Relaxed structures from a DFT study of interstitial H in a stack of amorphous HfO2 between TiN(111) electrodes with 5.2 more O per nm²

They can include metastable forms and reference structures, such as a clean host or a free molecule. Learned potentials proposed many of the starting structures, and made any amorphous part.

A periodic cell (HHf53N45O118Ti60, net moment 1 μB), relaxed in r2SCAN:
277
Lattice="10.79 0 0 0.415 10.782 0 -0.3295 0.1799 26.0816" pbc="T T T"
Ti 8.843 4.553 0.031
Ti 7.528 9.63 0.048
Ti 10.499 10.302 0.01
Ti 7.972 1.678 0.072
Ti 5.835 3.835 0.082
Ti 6.644 6.696 0.053
Ti 4.67 8.859 0.062
N 0.487 0.716 1.125
N 3.353 1.421 1.098
N 6.263 2.131 1.129
N 1.301 3.611 1.09
N 4.174 4.33 1.112
N 7.129 5.017 1.134
N 10.025 5.769 1.149
N 2.154 6.486 1.111
N 7.935 7.913 1.124
N 10.85 8.613 1.111
N 2.968 9.384 1.094
N 8.805 10.781 1.148
N 9.195 2.885 1.164
N 5.033 7.192 1.181
N 5.89 10.077 1.163
Ti 6.697 0.485 2.341
Ti 9.611 1.192 2.321
Ti 1.712 1.91 2.299
Ti 4.615 2.633 2.309
Ti 7.52 3.351 2.339
Ti 10.434 4.087 2.323
Ti 2.552 4.801 2.296
Ti 5.437 5.509 2.323
Ti 8.358 6.235 2.323
Ti 0.477 6.96 2.298
Ti 3.384 7.671 2.308
Ti 6.295 8.384 2.348
Ti 9.195 9.109 2.334
Ti 1.315 9.838 2.312
Ti 4.21 10.562 2.303
N 2.133 0.253 3.574
N 5.031 0.962 3.593
N 7.945 1.674 3.598
N 0.061 2.397 3.572
N 2.959 3.112 3.568
N 5.868 3.827 3.583
N 8.776 4.551 3.589
N 0.886 5.274 3.564
N 3.791 6.002 3.575
N 6.708 6.712 3.59
N 9.604 7.429 3.58
N 1.72 8.163 3.566
N 4.62 8.89 3.583
N 7.53 9.583 3.605
N 10.437 10.308 3.59
Ti 1.309 3.582 4.838
Ti 4.218 4.316 4.816
Ti 7.127 5.053 4.845
Ti 10.009 5.752 4.843
Ti 2.122 6.485 4.807
Ti 5.043 7.205 4.844
Ti 0.461 0.729 4.853
Ti 3.367 1.433 4.865
Ti 6.273 2.154 4.867
Ti 9.184 2.862 4.86
Ti 7.951 7.903 4.872
Ti 10.845 8.628 4.854
Ti 2.976 9.358 4.85
Ti 5.86 10.08 4.875
Ti 8.778 10.79 4.86
N 6.685 0.475 6.045
N 7.518 3.349 6.041
N 10.438 4.061 6.034
N 2.534 4.784 5.972
N 5.473 5.539 5.979
N 0.474 6.953 5.981
N 3.387 7.685 6.024
N 9.194 9.101 6.028
N 9.584 1.205 6.065
N 1.728 1.936 6.053
N 4.616 2.631 6.051
N 8.374 6.236 6.083
N 6.286 8.392 6.079
N 1.28 9.823 6.059
N 4.216 10.565 6.068
Ti 3.792 5.945 7.042
Ti 2.14 0.248 7.14
Ti 5.826 3.888 7.125
Ti 0.891 5.298 7.099
Ti 9.677 7.453 7.145
Ti 1.716 8.11 7.136
Ti 5.065 0.956 7.234
Ti 7.89 1.668 7.195
Ti 0.073 2.395 7.168
Ti 2.985 3.173 7.19
Ti 8.772 4.524 7.182
Ti 6.685 6.683 7.207
Ti 4.611 8.904 7.217
Ti 7.549 9.598 7.157
Ti 10.372 10.306 7.193
O 1.312 3.678 8.325
O 6.249 2.344 8.432
O 9.143 2.784 8.382
O 4.249 4.456 8.443
O 4.993 7.18 8.362
O 2.824 9.326 8.396
O 3.326 1.43 8.472
O 7.139 4.991 8.512
O 10.079 5.669 8.499
O 10.905 8.638 8.484
O 6.008 9.991 8.45
O 0.325 0.676 8.63
O 2.19 6.254 8.565
O 7.978 7.921 8.601
O 8.724 10.818 8.835
Hf 1.325 9.792 9.718
Hf 3.87 6.346 9.787
Hf 9.422 1.625 10.019
Hf 6.496 3.706 9.994
Hf 0.98 4.76 10.03
Hf 9.087 6.759 9.981
Hf 7.253 9.603 10.112
Hf 3.365 1.327 10.421
O 10.493 3.284 10.475
O 0.188 6.607 10.713
O 7.607 2.179 10.777
O 3.026 10.311 10.819
O 5.11 0.081 10.903
O 4.909 2.605 10.891
O 2.288 3.032 10.905
O 5.249 5.244 10.855
O 3.266 7.785 11.031
O 8.842 8.444 11.023
O 6.05 8.197 11.066
O 8.072 5.524 11.239
O 0.128 0.829 11.307
O 2.562 5.447 11.293
O 0.779 9.072 11.526
Hf 4.533 9.233 11.931
O 7.891 10.535 11.908
Hf 6.2 1.394 12.228
Hf 3.92 3.956 12.189
Hf 1.505 7.187 12.227
Hf 0.734 2.795 12.344
O 0.217 4.771 12.454
Hf 6.288 6.183 12.45
O 2.389 1.175 12.665
O 9.426 2.656 12.743
Hf 1.327 10.514 12.945
Hf 9.001 4.649 13.022
Hf 8.967 9.067 12.979
O 2.71 8.911 13.152
O 7.728 7.469 13.381
O 5.331 10.575 13.448
O 4.853 5.173 13.488
O 10.656 7.907 13.517
O 4.664 2.424 13.567
O 5.103 7.798 13.61
O 2.447 3.701 13.656
O 10.143 10.624 13.683
O 0.541 1.782 14.138
O 7.039 1.531 14.155
O 2.008 6.543 14.161
Hf 9.287 1.644 14.543
Hf 6.214 3.755 14.461
Hf 2.792 1.756 14.625
O 8.368 3.595 14.706
O 9.613 5.715 14.702
O 7.838 9.631 14.87
Hf 3.458 8.385 14.97
Hf 6.683 7.827 15.079
O 2.426 10.476 15.079
Hf 5.722 0.303 15.199
Hf 2.834 4.951 15.422
Hf 0.179 7.098 15.406
O 6.723 5.849 15.482
O 4.655 4.071 15.805
O 5.256 9.197 15.773
O 3.905 6.681 15.992
O 4.176 1.286 16.081
O 2.12 3.015 16.1
O 10.364 9.008 16.079
H 0.188 0.972 16.195
O 1.845 8.103 16.249
Hf 8.491 4.932 16.308
O 8.606 1.22 16.515
O 1.301 5.705 16.605
O 6.972 3.47 16.722
Hf 1.416 10.014 16.895
O 7.41 8.293 17.02
Hf 8.856 9.944 16.976
O 9.878 3.754 17.234
O 9.713 6.517 17.155
O 6.87 10.859 17.266
Hf 5.491 4.91 17.579
O 3.503 9.094 17.623
O 3.391 4.821 17.745
Hf 3.195 2.606 17.8
Hf 10.616 1.941 17.891
O 7.416 5.584 17.946
Hf 2.969 7.01 17.919
Hf 5.552 9.157 17.931
O 1.913 0.809 17.975
O 10.597 10.686 18.056
Hf 7.155 1.979 18.168
O 5.073 7.016 18.218
O 5.186 2.895 18.293
Hf 0.119 5.22 18.381
O 1.259 3.277 18.738
Hf 8.298 7.206 18.666
O 1.337 8.957 18.868
O 8.946 9.182 18.947
O 4.796 10.605 19.114
O 8.975 1.802 19.17
O 1.643 6.173 19.322
Hf 2.953 10.04 19.614
O 7.209 3.453 19.815
O 6.311 8.672 19.777
O 6.346 1.137 19.88
O 3.351 2.362 19.906
O 5.133 5.033 19.873
O 3.482 7.908 20.041
Hf 10.599 9.741 20.006
O 10.066 4.411 20.072
O 0.964 0.371 20.421
Hf 5.298 2.981 20.444
O 7.694 6.582 20.412
Hf 1.44 2.353 20.635
Hf 5.415 6.888 20.602
Hf 8.846 3.008 20.887
O 0.088 7.942 21.021
Hf 5.788 10.459 20.962
Hf 9.572 6.192 21.175
Hf 1.977 6.89 21.196
O 3.708 10.366 21.473
O 4.99 1.466 21.97
O -0.122 2.594 22.022
O 3.688 6.162 22.017
O 10.174 10.261 22.056
O 8.6 4.635 22.226
O 0.66 5.634 22.188
O 2.432 3.479 22.25
O 5.312 8.703 22.266
O 7.406 10.068 22.279
O 7.748 2.002 22.413
O 5.576 3.947 22.434
O 6.362 6.579 22.451
O 1.936 8.473 22.531
O 9.029 7.563 22.655
Hf 7.183 8.28 23.24
Hf 8.464 0.346 23.282
Hf 3.771 4.654 23.323
Hf 10.772 8.542 23.257
Hf 3.657 9.246 23.264
Hf 0.694 3.812 23.414
Hf 7.139 5.08 23.457
Hf 5.886 2.146 23.557
O 8.885 9.35 24.542
O 6.542 0.623 24.728
O 1.297 2.288 24.747
O 4.298 2.885 24.679
O 2.204 4.937 24.654
O 5.133 5.54 24.722
O 0.851 9.878 24.708
O 3.9 10.633 24.715
O 7.114 3.478 24.79
O 10.091 4.279 24.822
O 7.896 6.438 24.782
O 0.149 7.206 24.802
O 3.2 7.912 24.823
O 9.266 1.347 24.858
O 6.024 8.576 24.879
Ti 1.76 0.452 25.965
Ti 4.666 1.099 26.061
Ti 10.496 2.552 26.078
Ti 2.63 3.255 26.066
Ti 0.539 5.531 26.061
Ti 3.491 6.241 26.061
Ti 9.267 7.573 26.071
Ti 1.42 8.341 26.066

A periodic cell (HHf53N45O118Ti60), relaxed in r2SCAN:
277
Lattice="10.79 0 0 0.415 10.782 0 -0.3295 0.1799 26.0816" pbc="T T T"
Ti 4.993 0.982 -0.002
Ti 8.844 4.583 0.028
Ti 9.575 7.409 0
Ti 4.664 8.903 0.041
Ti 7.958 1.718 0.065
Ti 5.832 3.882 0.082
Ti 6.647 6.737 0.069
Ti 7.527 9.673 0.056
N 8.39 0.039 1.141
N 0.475 0.76 1.135
N 3.348 1.472 1.11
N 6.265 2.179 1.137
N 1.296 3.651 1.087
N 4.167 4.383 1.098
N 7.128 5.053 1.144
N 2.144 6.529 1.097
N 7.932 7.953 1.137
N 10.841 8.657 1.101
N 2.962 9.428 1.089
N 9.193 2.92 1.157
N 10.02 5.796 1.155
N 5.025 7.241 1.173
N 5.886 10.117 1.158
Ti 6.692 0.531 2.347
Ti 9.609 1.229 2.31
Ti 1.706 1.953 2.304
Ti 4.619 2.674 2.315
Ti 7.513 3.386 2.343
Ti 10.432 4.124 2.326
Ti 2.549 4.845 2.289
Ti 5.428 5.558 2.321
Ti 8.357 6.267 2.331
Ti 0.475 6.998 2.286
Ti 3.382 7.71 2.305
Ti 6.287 8.422 2.349
Ti 9.192 9.148 2.337
Ti 1.308 9.878 2.318
Ti 4.207 10.601 2.304
N 2.133 0.286 3.576
N 5.03 0.996 3.596
N 7.944 1.705 3.598
N 0.06 2.43 3.574
N 2.958 3.149 3.566
N 5.866 3.864 3.584
N 8.777 4.582 3.591
N 0.888 5.309 3.564
N 3.788 6.038 3.572
N 6.707 6.745 3.593
N 9.606 7.464 3.579
N 1.721 8.198 3.564
N 4.619 8.924 3.583
N 7.53 9.617 3.604
N 10.438 10.34 3.589
Ti 1.314 3.611 4.839
Ti 4.215 4.346 4.812
Ti 7.128 5.076 4.845
Ti 10.012 5.783 4.846
Ti 2.122 6.516 4.802
Ti 5.047 7.235 4.847
Ti 0.462 0.759 4.851
Ti 3.37 1.459 4.868
Ti 6.273 2.182 4.871
Ti 9.184 2.888 4.855
Ti 7.954 7.934 4.874
Ti 10.85 8.653 4.853
Ti 2.982 9.389 4.855
Ti 5.863 10.108 4.879
Ti 8.784 10.814 4.858
N 7.519 3.374 6.037
N 10.44 4.09 6.037
N 2.538 4.806 5.971
N 5.476 5.564 5.985
N 0.476 6.983 5.986
N 3.395 7.719 6.024
N 9.197 9.127 6.028
N 6.69 0.497 6.053
N 9.587 1.228 6.061
N 1.728 1.962 6.052
N 4.618 2.656 6.056
N 8.379 6.26 6.081
N 6.292 8.415 6.084
N 1.289 9.85 6.062
N 4.221 10.588 6.073
Ti 3.785 5.974 7.036
Ti 2.146 0.284 7.149
Ti 5.834 3.908 7.133
Ti 0.905 5.33 7.102
Ti 9.675 7.481 7.149
Ti 1.731 8.128 7.142
Ti 5.065 0.973 7.247
Ti 7.895 1.7 7.189
Ti 0.07 2.414 7.168
Ti 2.991 3.188 7.196
Ti 8.767 4.543 7.184
Ti 6.701 6.703 7.214
Ti 4.631 8.931 7.231
Ti 7.556 9.617 7.168
Ti 10.378 10.328 7.189
O 1.311 3.699 8.301
O 6.263 2.359 8.425
O 9.137 2.785 8.385
O 4.244 4.466 8.416
O 5.007 7.195 8.352
O 2.85 9.363 8.402
O 3.337 1.433 8.494
O 7.14 4.993 8.501
O 10.057 5.703 8.452
O 10.927 8.664 8.477
O 6.042 9.996 8.466
O 0.351 0.689 8.572
O 2.222 6.277 8.552
O 8.019 7.919 8.617
O 8.767 10.804 8.808
Hf 1.345 9.805 9.714
Hf 3.924 6.308 9.784
Hf 9.445 1.594 10.027
Hf 6.564 3.691 10.022
Hf 9.137 6.734 10.012
Hf 1.037 4.699 10.061
Hf 7.328 9.585 10.155
O 10.525 3.224 10.433
Hf 3.43 1.296 10.461
O 0.24 6.535 10.68
O 7.628 2.119 10.759
O 2.329 3.033 10.837
O 4.971 2.572 10.908
O 5.311 5.214 10.852
O 3.053 10.276 10.916
O 5.608 10.804 10.929
O 3.403 7.746 11.022
O 6.18 8.147 11.088
O 8.926 8.418 11.055
O 0.199 0.729 11.201
O 8.124 5.437 11.212
O 2.624 5.419 11.283
O 0.888 8.973 11.483
Hf 4.641 9.131 11.978
O 8.012 10.503 11.953
Hf 3.97 3.929 12.194
Hf 1.556 7.109 12.235
Hf 6.284 1.345 12.263
Hf 0.759 2.711 12.314
O 0.26 4.669 12.38
Hf 6.388 6.133 12.465
O 2.5 1.278 12.566
O 9.474 2.485 12.708
Hf 1.588 10.46 12.786
Hf 9.049 4.478 13.005
Hf 9.094 8.973 13.047
O 2.796 8.773 13.171
O 7.83 7.404 13.425
O 10.668 7.66 13.392
O 4.941 5.133 13.47
O 5.319 10.554 13.461
O 4.744 2.411 13.572
O 2.511 3.698 13.634
O 5.21 7.765 13.624
O 10.528 10.383 13.778
O 0.619 1.763 14.116
O 2.003 6.38 14.13
O 7.071 1.454 14.211
Hf 6.287 3.703 14.477
Hf 2.827 1.791 14.596
Hf 9.318 1.481 14.682
O 8.43 3.451 14.703
O 9.715 5.483 14.691
O 7.803 9.644 14.836
O 2.518 10.572 14.851
Hf 6.734 7.767 15.097
Hf 3.471 8.431 15.08
Hf 5.703 0.266 15.22
Hf 2.881 4.945 15.403
Hf 0.206 6.919 15.361
O 6.825 5.774 15.498
O 4.72 4.087 15.788
O 5.287 9.172 15.809
O 1.672 8.298 15.946
O 9.991 8.618 15.856
Hf 0.731 10.128 15.885
O 3.876 6.698 16.004
H 0.012 1.307 16.135
O 4.188 1.318 16.09
O 2.187 3.069 16.093
Hf 8.61 4.734 16.325
O 7.008 3.378 16.696
O 1.432 5.75 16.686
O 8.569 1.288 16.764
Hf 8.803 9.931 16.879
O 7.373 8.214 17.046
O 9.795 6.306 17.163
O 9.977 3.568 17.328
O 6.838 10.8 17.279
Hf 5.62 4.808 17.555
O 3.484 8.868 17.596
Hf 3.277 2.557 17.748
O 1.958 0.882 17.771
O 3.494 4.736 17.788
O 10.808 10.376 17.783
O 7.535 5.444 17.949
Hf -0.115 1.706 18.048
Hf 3.087 6.801 18.005
Hf 5.548 9.065 17.973
Hf 7.209 1.879 18.21
O 5.219 6.908 18.199
O 5.27 2.817 18.269
Hf 0.156 5.073 18.473
Hf 8.407 7.111 18.572
O 8.95 9.137 18.89
O 4.679 10.572 19.036
O 1.158 3.05 19.052
Hf 2.716 10.184 19.128
O 1.685 6.013 19.345
O 9.076 1.538 19.379
O 1.379 8.739 19.534
O 7.301 3.353 19.779
O 5.225 4.953 19.839
O 0.643 0.576 19.946
O 6.278 1.081 19.918
O 3.464 2.444 19.872
O 6.157 8.721 19.91
O 3.577 7.673 19.955
Hf 10.491 9.727 20.027
O 9.925 4.416 20.101
O 7.677 6.608 20.329
Hf 5.372 2.973 20.442
Hf 5.387 6.813 20.511
Hf 1.779 2.068 20.882
Hf 8.875 2.957 20.939
Hf 5.536 10.535 20.918
Hf 1.877 7.094 21.046
Hf 9.491 6.172 21.197
O 10.6 7.936 21.171
O 3.238 10.812 21.235
O -0.001 2.593 21.942
O 4.903 1.523 22.011
O 3.533 6.189 21.965
O 10.118 10.316 22.06
O 0.617 5.654 22.16
O 7.289 10.164 22.227
O 2.503 3.41 22.346
O 8.532 4.609 22.268
O 7.691 2.043 22.428
O 5.558 4.015 22.437
O 6.194 6.725 22.432
O 4.989 9.059 22.4
O 1.749 8.544 22.511
O 8.792 7.519 22.738
Hf 6.993 8.435 23.16
Hf 8.38 0.377 23.281
Hf 0.687 3.912 23.34
Hf 3.753 4.781 23.281
Hf 10.581 8.525 23.257
Hf 3.304 9.51 23.292
Hf 7.086 5.212 23.446
Hf 5.849 2.22 23.568
O 8.869 9.396 24.524
O 2.191 4.983 24.635
O 6.517 0.676 24.725
O 4.298 2.932 24.725
O 5.115 5.602 24.719
O 0.886 9.924 24.687
O 9.245 1.379 24.839
O 1.291 2.33 24.757
O 7.096 3.576 24.764
O 10.11 4.304 24.81
O 0.113 7.236 24.806
O 3.177 8.047 24.764
O 3.848 10.769 24.777
O 7.894 6.398 24.872
O 6.06 8.603 24.914
Ti 1.737 0.527 25.986
Ti 3.478 6.315 26.043
Ti 10.504 2.588 26.058
Ti 2.623 3.293 26.052
Ti 0.527 5.562 26.054
Ti 1.413 8.398 26.051
Ti 10.184 10.529 26.072

A periodic cell (Hf53N45O118Ti60), relaxed in r2SCAN:
276
Lattice="10.79 0 0 0.415 10.782 0 -0.3295 0.1799 26.0816" pbc="T T T"
Ti 8.839 4.569 0.029
Ti 10.5 10.32 0.007
Ti 7.966 1.691 0.071
Ti 5.834 3.848 0.085
Ti 6.645 6.713 0.06
Ti 4.669 8.873 0.06
Ti 7.527 9.646 0.054
N 8.389 0.014 1.149
N 0.483 0.731 1.129
N 3.351 1.438 1.1
N 6.261 2.146 1.133
N 1.297 3.627 1.087
N 4.171 4.346 1.109
N 7.127 5.03 1.137
N 2.151 6.501 1.111
N 7.934 7.928 1.13
N 10.847 8.628 1.109
N 2.966 9.399 1.092
N 9.192 2.899 1.162
N 10.022 5.783 1.152
N 5.03 7.207 1.183
N 5.888 10.091 1.165
Ti 6.695 0.501 2.345
Ti 9.609 1.204 2.321
Ti 1.709 1.924 2.301
Ti 4.614 2.648 2.311
Ti 7.516 3.365 2.341
Ti 10.432 4.101 2.324
Ti 2.549 4.816 2.295
Ti 5.434 5.523 2.325
Ti 8.356 6.247 2.328
Ti 0.476 6.975 2.297
Ti 3.382 7.685 2.308
Ti 9.194 9.123 2.337
Ti 1.313 9.853 2.313
Ti 4.209 10.576 2.305
Ti 6.292 8.397 2.353
N 2.133 0.266 3.576
N 5.03 0.975 3.597
N 7.944 1.685 3.601
N 0.059 2.41 3.573
N 2.958 3.125 3.569
N 5.867 3.84 3.587
N 8.774 4.562 3.591
N 0.885 5.287 3.565
N 3.789 6.013 3.576
N 6.707 6.723 3.593
N 9.603 7.441 3.581
N 1.719 8.175 3.566
N 4.619 8.902 3.584
N 7.529 9.595 3.608
N 10.436 10.32 3.591
Ti 1.31 3.592 4.839
Ti 4.217 4.327 4.82
Ti 7.126 5.061 4.85
Ti 10.009 5.763 4.846
Ti 2.12 6.495 4.807
Ti 5.043 7.215 4.848
Ti 0.461 0.741 4.854
Ti 3.368 1.444 4.868
Ti 6.273 2.166 4.873
Ti 9.182 2.872 4.861
Ti 7.95 7.914 4.877
Ti 10.844 8.637 4.855
Ti 2.977 9.369 4.852
Ti 5.859 10.091 4.88
Ti 8.778 10.799 4.863
N 7.517 3.359 6.045
N 10.437 4.072 6.036
N 2.534 4.792 5.974
N 5.471 5.547 5.987
N 0.472 6.963 5.984
N 3.387 7.698 6.025
N 9.194 9.11 6.03
N 6.686 0.484 6.051
N 9.585 1.214 6.067
N 1.728 1.945 6.054
N 4.617 2.642 6.06
N 8.374 6.244 6.087
N 6.287 8.4 6.084
N 1.281 9.833 6.06
N 4.216 10.574 6.072
Ti 3.785 5.958 7.043
Ti 2.141 0.259 7.144
Ti 5.83 3.896 7.141
Ti 0.896 5.31 7.103
Ti 9.676 7.464 7.15
Ti 1.717 8.118 7.138
Ti 5.064 0.964 7.242
Ti 7.891 1.679 7.199
Ti 0.074 2.406 7.168
Ti 2.984 3.178 7.196
Ti 8.769 4.53 7.185
Ti 6.687 6.691 7.213
Ti 4.613 8.912 7.222
Ti 7.552 9.608 7.163
Ti 10.373 10.312 7.193
O 1.309 3.684 8.323
O 6.266 2.354 8.446
O 9.145 2.79 8.389
O 4.237 4.464 8.435
O 4.992 7.186 8.363
O 2.821 9.335 8.388
O 3.331 1.432 8.478
O 7.146 4.995 8.526
O 10.074 5.674 8.489
O 10.913 8.651 8.481
O 6.014 9.994 8.458
O 0.33 0.68 8.618
O 2.197 6.259 8.568
O 7.983 7.916 8.608
O 8.734 10.813 8.826
Hf 1.328 9.799 9.731
Hf 3.89 6.321 9.79
Hf 9.448 1.606 10.009
Hf 6.548 3.694 10.029
Hf 0.993 4.748 10.043
Hf 9.082 6.732 9.987
Hf 7.261 9.583 10.124
Hf 3.398 1.302 10.435
O 10.513 3.259 10.48
O 0.19 6.588 10.703
O 7.651 2.16 10.809
O 3.055 10.276 10.797
O 4.949 2.582 10.9
O 2.32 3.015 10.891
O 5.269 5.218 10.865
O 5.552 10.839 10.919
O 3.286 7.757 11.031
O 8.854 8.417 11.029
O 6.066 8.176 11.064
O 8.082 5.469 11.236
O 0.16 0.788 11.28
O 2.58 5.424 11.29
O 0.789 9.044 11.525
Hf 4.547 9.204 11.931
O 7.913 10.507 11.921
Hf 3.944 3.926 12.191
Hf 1.514 7.159 12.223
Hf 6.229 1.365 12.258
Hf 0.777 2.776 12.339
O 0.251 4.759 12.437
Hf 6.315 6.138 12.476
O 2.461 1.139 12.627
O 9.52 2.631 12.804
Hf 1.358 10.497 12.944
Hf 9.03 4.59 13.031
Hf 8.993 9.043 12.985
O 2.724 8.876 13.139
O 7.744 7.452 13.388
O 4.87 5.132 13.502
O 10.671 7.856 13.512
O 5.343 10.539 13.464
O 4.668 2.396 13.572
O 5.111 7.76 13.613
O 2.455 3.668 13.655
O 10.175 10.585 13.71
O 0.637 1.677 14.084
O 7.016 1.508 14.197
O 2.041 6.513 14.159
Hf 6.231 3.704 14.473
Hf 9.395 1.592 14.641
Hf 2.792 1.713 14.611
O 8.373 3.545 14.719
O 9.638 5.657 14.7
O 7.845 9.615 14.889
Hf 3.459 8.337 14.954
Hf 6.685 7.805 15.08
O 2.451 10.417 15.06
Hf 5.719 0.281 15.218
Hf 2.845 4.911 15.426
Hf 0.189 7.042 15.4
O 6.739 5.826 15.453
O 4.662 4.027 15.821
O 5.244 9.158 15.783
O 3.916 6.635 16.014
O 4.161 1.267 16.106
O 2.112 2.988 16.104
O 10.336 8.915 16.081
O 1.852 8.057 16.243
Hf 8.486 4.898 16.298
O 8.538 1.223 16.588
O 1.313 5.663 16.613
O 6.977 3.451 16.747
Hf 1.376 9.969 16.833
Hf 8.835 9.912 16.945
O 7.393 8.262 17.027
O 9.877 3.726 17.234
O 9.716 6.468 17.152
O 6.851 10.817 17.282
Hf 5.492 4.861 17.598
O 3.49 9.061 17.647
Hf 10.611 1.878 17.73
Hf 3.223 2.543 17.761
O 3.382 4.746 17.767
O 1.864 0.8 17.854
O 7.407 5.575 17.933
Hf 2.968 6.976 17.91
Hf 5.537 9.145 17.939
O 10.574 10.67 17.978
Hf 7.213 1.947 18.194
O 5.208 2.839 18.295
O 5.06 6.981 18.252
Hf 0.1 5.19 18.396
Hf 8.311 7.181 18.648
O 1.161 3.165 18.843
O 1.3 8.988 18.884
O 8.929 9.178 18.932
O 4.774 10.623 19.097
O 9.094 1.783 19.253
O 1.634 6.155 19.315
Hf 2.919 10.068 19.57
O 7.221 3.441 19.788
O 6.259 8.678 19.805
O 6.373 1.113 19.899
O 3.378 2.334 19.893
O 5.14 5 19.872
O 3.458 7.918 20.044
Hf 10.56 9.79 19.982
O 10.011 4.439 20.082
O 0.912 0.493 20.311
Hf 5.316 2.959 20.44
O 7.685 6.586 20.394
Hf 5.378 6.874 20.582
Hf 1.534 2.39 20.692
Hf 8.817 3.037 20.911
O 0.051 7.971 21.009
Hf 5.751 10.458 20.961
Hf 9.554 6.212 21.177
Hf 1.951 6.923 21.179
O 3.633 10.4 21.445
O 4.975 1.469 21.974
O -0.097 2.641 21.971
O 3.666 6.162 21.986
O 10.171 10.297 22.048
O 8.581 4.659 22.246
O 0.657 5.642 22.176
O 2.46 3.465 22.255
O 5.265 8.763 22.307
O 7.392 10.083 22.265
O 7.731 2.024 22.42
O 5.569 3.957 22.428
O 6.337 6.612 22.437
O 1.9 8.485 22.529
O 9.002 7.582 22.656
Hf 7.155 8.308 23.234
Hf 8.446 0.36 23.281
Hf 3.779 4.688 23.326
Hf 10.741 8.562 23.254
Hf 3.598 9.3 23.265
Hf 0.687 3.843 23.425
Hf 7.113 5.113 23.466
Hf 5.871 2.162 23.565
O 8.887 9.37 24.533
O 2.191 4.953 24.634
O 6.54 0.633 24.724
O 1.29 2.306 24.736
O 4.288 2.909 24.681
O 5.134 5.56 24.713
O 0.854 9.896 24.703
O 3.891 10.665 24.722
O 7.105 3.496 24.786
O 10.081 4.292 24.816
O 7.892 6.456 24.786
O 0.141 7.222 24.796
O 3.201 7.935 24.81
O 9.262 1.362 24.85
O 6.036 8.588 24.895
Ti 1.753 0.472 25.97
Ti 4.666 1.117 26.064
Ti 10.494 2.562 26.076
Ti 2.626 3.269 26.064
Ti 0.533 5.549 26.06
Ti 3.487 6.264 26.059
Ti 9.262 7.583 26.071
Ti 1.416 8.357 26.063
